Relaxed structures: Cmcm BaPd(010) on Fm-3m Au(111)

6 cells of BaPd(010) on 17 of Au(111), with [10-2] along [3-41]; the film is strained by +2.9% and −0.5% in the plane and −1.5% along its normal. The learned potential PET-MAD placed the film on the substrate, for up to three pairs of terminations. DFT then relaxed up to 6 Å on each side of the interface, with the rest of the substrate held and the rest of the film rigid, and the same atoms of each slab alone.

The interface (85 Au, 24 Ba and 24 Pd atoms), relaxed in r2SCAN+rVV10:
133
Lattice="-2.9074 10.0714 0 -10.1757 -7.5535 0 0 0 34.56" pbc="T T F"
Au -10.174 -5.878 6.632
Au -8.721 -3.36 6.632
Au -5.813 -3.36 6.632
Au -10.174 -0.842 6.632
Au -7.267 -0.842 6.632
Au -4.359 -0.842 6.632
Au -1.452 -0.842 6.632
Au -11.628 1.676 6.632
Au -8.721 1.676 6.632
Au -5.813 1.676 6.632
Au -2.906 1.676 6.632
Au -10.174 4.194 6.632
Au -7.267 4.194 6.632
Au -4.359 4.194 6.632
Au -1.452 4.194 6.632
Au -5.813 6.712 6.632
Au -2.906 6.712 6.632
Au -8.722 -5.04 9.06
Au -10.176 -2.522 9.06
Au -7.268 -2.522 9.06
Au -4.361 -2.522 9.06
Au -11.629 -0.004 9.06
Au -8.722 -0.004 9.06
Au -5.814 -0.004 9.06
Au -2.907 -0.004 9.06
Au -10.176 2.514 9.06
Au -7.268 2.514 9.06
Au -4.361 2.514 9.06
Au -1.454 2.514 9.06
Au -8.722 5.032 9.06
Au -5.814 5.032 9.06
Au -2.907 5.032 9.06
Au -4.361 7.55 9.06
Au -2.907 10.067 9.06
Au -10.176 -4.196 11.431
Au -7.268 -4.196 11.431
Au -11.629 -1.679 11.431
Au -8.722 -1.679 11.431
Au -5.815 -1.679 11.431
Au -2.907 -1.679 11.431
Au -10.176 0.839 11.431
Au -7.268 0.839 11.431
Au -4.361 0.839 11.431
Au -1.454 0.839 11.431
Au -11.629 3.357 11.431
Au -8.722 3.357 11.431
Au -5.815 3.357 11.431
Au -2.907 3.357 11.431
Au -7.268 5.875 11.431
Au -4.361 5.875 11.431
Au -2.907 8.393 11.431
Au -4.394 -0.854 13.714
Au -1.352 -0.88 13.724
Au -4.391 4.148 13.73
Au -10.201 -5.904 13.756
Au -8.692 -3.334 13.827
Au -10.179 -0.864 13.805
Au -7.286 -0.79 13.822
Au -11.573 1.651 13.849
Au -8.713 1.67 13.825
Au -5.829 1.733 13.803
Au -10.179 4.241 13.763
Au -7.313 4.229 13.765
Au -1.422 4.161 13.832
Au -2.938 6.674 13.789
Au -5.82 6.823 13.776
Au -5.813 -3.299 13.864
Au -2.949 1.663 13.858
Au -2.816 -0.365 15.944
Au -5.844 5.184 15.943
Au -3.053 4.887 16.048
Au -8.818 -5.157 16.138
Au -5.573 0.14 16.068
Au -11.721 -0.25 16.192
Au -10.051 2.695 16.193
Au -8.705 5.199 16.235
Au -2.897 9.925 16.216
Au -10.078 -2.616 16.277
Au -7.237 -2.248 16.291
Au -8.886 0.127 16.311
Au -1.516 2.363 16.253
Au -7.194 2.586 16.266
Au -4.498 -2.412 17.081
Au -4.354 2.541 17.094
Au -4.273 7.373 17.079
Pd -9.4 -1.32 18.654
Ba -7.628 -4.125 18.923
Ba -2.455 0.026 18.932
Ba -6.822 0.481 18.897
Ba -11.288 1.477 18.898
Ba -1.9 4.493 18.903
Ba -6.294 4.973 18.942
Pd -4.98 -2.224 19.817
Pd -3.771 7.191 19.813
Pd -4.372 2.491 19.892
Pd -10.146 -5.434 20.643
Pd -8.787 2.843 20.621
Pd -9.723 -2.768 20.984
Pd -9.207 0.172 20.974
Pd -8.382 5.522 21.337
Pd -3.279 9.509 21.326
Pd -4.698 0.13 21.364
Pd -4.052 4.84 21.365
Ba -5.83 7.52 22.126
Ba -7.175 -1.762 22.185
Ba -11.755 -0.83 22.193
Ba -2.304 2.133 22.318
Ba -6.459 2.829 22.313
Ba -10.918 3.726 22.393
Ba -9.83 -3.606 24.755
Ba -4.742 0.171 24.755
Ba -9.103 1.01 24.755
Ba -4.016 4.787 24.755
Ba -8.377 5.626 24.755
Ba -3.289 9.403 24.755
Pd -7.282 -1.716 25.597
Pd -11.643 -0.877 25.597
Pd -2.194 2.061 25.597
Pd -6.555 2.9 25.597
Pd -10.916 3.739 25.597
Pd -5.828 7.516 25.597
Pd -7.65 -4.022 27.033
Pd -2.562 -0.245 27.033
Pd -6.923 0.594 27.033
Pd -11.284 1.434 27.033
Pd -1.835 4.371 27.033
Pd -6.196 5.21 27.033
Ba -10.191 -5.91 28.032
Ba -5.103 -2.134 28.032
Ba -9.464 -1.294 28.032
Ba -4.376 2.482 28.032
Ba -8.737 3.322 28.032
Ba -3.649 7.098 28.032

The strained slab of Cmcm BaPd(010) alone (24 Ba and 24 Pd atoms), relaxed in r2SCAN+rVV10:
48
Lattice="-2.9074 10.0714 0 -10.1757 -7.5535 0 0 0 22.4" pbc="T T F"
Ba -7.666 -4.034 6.628
Ba -2.576 -0.257 6.629
Ba -6.939 0.582 6.627
Ba -11.299 1.422 6.626
Ba -1.851 4.359 6.627
Ba -6.213 5.198 6.627
Pd -10.211 -5.92 7.615
Pd -5.123 -2.148 7.619
Pd -9.484 -1.306 7.612
Pd -4.396 2.471 7.615
Pd -8.758 3.309 7.61
Pd -3.669 7.088 7.615
Pd -9.848 -3.612 9.076
Pd -4.759 0.163 9.074
Pd -9.119 1.002 9.072
Pd -4.032 4.779 9.074
Pd -8.394 5.614 9.075
Pd -3.304 9.395 9.074
Ba -7.303 -1.725 9.92
Ba -11.662 -0.887 9.918
Ba -2.215 2.052 9.92
Ba -6.576 2.891 9.92
Ba -10.937 3.729 9.92
Ba -5.848 7.506 9.921
Ba -9.847 -3.615 12.442
Ba -4.759 0.162 12.442
Ba -9.12 1.001 12.442
Ba -4.032 4.778 12.442
Ba -8.393 5.617 12.442
Ba -3.306 9.394 12.442
Pd -7.298 -1.725 13.284
Pd -11.659 -0.886 13.284
Pd -2.211 2.052 13.284
Pd -6.572 2.891 13.284
Pd -10.933 3.73 13.284
Pd -5.845 7.507 13.284
Pd -7.667 -4.031 14.72
Pd -2.579 -0.254 14.72
Pd -6.94 0.585 14.72
Pd -11.301 1.425 14.72
Pd -1.852 4.362 14.72
Pd -6.213 5.202 14.72
Ba -10.208 -5.919 15.72
Ba -5.12 -2.143 15.72
Ba -9.481 -1.303 15.72
Ba -4.393 2.473 15.72
Ba -8.754 3.313 15.72
Ba -3.666 7.089 15.72
